Relaxed structures: CdSe/Hg0.4375Cd0.125Mg0.4375Se on Zn0.125Cd0.875Se(001)

Each layer is strained to the substrate's lattice, and an alloy is one quasirandom cell.

Bulk Hg0.4375Cd0.125Mg0.4375Se, strained in its (001) plane (2 Cd, 7 Hg, 7 Mg and 16 Se atoms), relaxed in r2SCAN+rVV10:
32
Lattice="8.5659 0 0 0 8.5659 0 0 0 12.0998" pbc="T T T"
Hg 0.015 8.564 0.712
Hg 4.247 8.554 0.719
Cd 0.026 4.292 0.752
Mg 4.283 4.282 0.756
Se 6.391 4.288 2.211
Se 2.204 4.358 2.258
Se 2.128 8.517 2.342
Se 6.419 8.562 2.266
Hg 2.149 2.179 3.794
Hg 6.414 2.158 3.817
Mg 2.162 6.403 3.804
Hg 6.41 6.412 3.845
Se 0.076 6.342 5.308
Se 4.275 2.14 5.413
Se 0.005 2.191 5.372
Se 4.201 6.42 5.364
Mg 4.228 4.287 6.807
Hg 0.064 8.53 6.848
Mg 4.265 8.552 6.8
Mg 0.003 4.287 6.853
Se 6.392 4.321 8.195
Se 2.131 4.282 8.313
Se 6.37 8.554 8.272
Se 2.249 8.563 8.401
Mg 2.165 2.167 9.787
Hg 6.397 2.178 9.797
Mg 2.166 6.398 9.791
Cd 6.402 6.416 9.82
Se 0.052 6.403 11.249
Se 0.06 2.168 11.269
Se 4.213 2.211 11.341
Se 4.229 6.339 11.321

A superlattice of the two layers (27 Cd, 12 Hg, 9 Mg and 48 Se atoms), relaxed in r2SCAN:
96
Lattice="8.5659 0 0 0 8.5659 0 0 0 36.7435" pbc="T T T"
Cd 0 4.304 0.807
Cd 4.281 4.301 0.811
Cd 0.004 8.554 0.791
Cd 4.281 8.553 0.801
Se 6.429 8.556 2.338
Se 2.139 4.286 2.362
Se 6.425 4.293 2.351
Se 2.139 8.562 2.353
Cd 2.14 2.139 3.896
Cd 6.425 2.138 3.882
Cd 2.14 6.426 3.905
Cd 6.425 6.427 3.902
Se 4.287 2.14 5.437
Se 8.561 2.14 5.439
Se 4.284 6.425 5.447
Se 8.565 6.425 5.449
Cd -0.001 0.002 6.989
Cd 4.284 0.002 6.989
Cd -0.001 4.28 6.988
Cd 4.284 4.28 6.987
Se 2.142 0 8.535
Se 6.425 0 8.536
Se 2.142 4.281 8.535
Se 6.425 4.282 8.537
Cd 2.14 2.14 10.081
Cd 6.426 2.139 10.082
Cd 2.141 6.424 10.081
Cd 6.426 6.425 10.081
Se 0 2.134 11.632
Se 4.284 2.137 11.626
Se 0 6.428 11.633
Se 4.284 6.426 11.628
Cd 0 -0.001 13.19
Cd 4.285 0 13.178
Cd 4.285 4.28 13.166
Cd 8.565 4.28 13.17
Se 2.149 0 14.733
Se 6.419 0.003 14.738
Se 2.144 4.277 14.711
Se 6.423 4.276 14.717
Cd 2.157 2.146 16.273
Cd 6.411 2.145 16.284
Cd 2.157 6.414 16.264
Cd 6.41 6.416 16.267
Se 0.007 2.163 17.809
Se 4.282 6.344 17.833
Se 0.002 6.404 17.788
Se 4.278 2.202 17.851
Hg 4.256 8.549 19.334
Hg 0.011 8.561 19.341
Cd 0.017 4.291 19.377
Mg 4.279 4.277 19.36
Se 6.373 4.286 20.826
Se 2.209 4.367 20.858
Se 2.136 8.521 20.949
Se 6.417 8.562 20.903
Hg 2.157 2.186 22.398
Hg 6.41 2.161 22.436
Mg 2.158 6.412 22.403
Hg 6.401 6.407 22.46
Se 0.081 6.339 23.904
Se 0.014 2.2 23.976
Se 4.271 2.15 24.031
Se 4.187 6.421 23.969
Mg 0.022 4.293 25.447
Mg 4.236 4.3 25.412
Hg 0.067 8.53 25.437
Mg 4.262 8.552 25.391
Se 6.405 4.321 26.775
Se 2.14 4.282 26.904
Se 6.366 8.55 26.853
Se 2.252 8.559 26.986
Mg 2.16 2.159 28.357
Hg 6.393 2.178 28.372
Mg 2.165 6.398 28.366
Cd 6.4 6.412 28.398
Se 0.063 2.166 29.833
Se 0.057 6.396 29.814
Se 4.202 2.215 29.909
Se 4.222 6.326 29.891
Cd 0.031 4.288 31.414
Mg 4.273 4.278 31.428
Hg 4.241 8.548 31.37
Hg 0.022 8.56 31.365
Se 6.391 4.291 32.859
Se 2.2 4.365 32.933
Se 6.419 8.562 32.901
Se 2.129 8.51 33.001
Hg 2.144 2.175 34.445
Hg 6.42 2.156 34.447
Mg 2.143 6.412 34.469
Hg 6.418 6.419 34.483
Se 4.287 2.148 36.035
Se 8.563 2.151 36.022
Se 0.065 6.42 35.97
Se 4.212 6.423 35.982
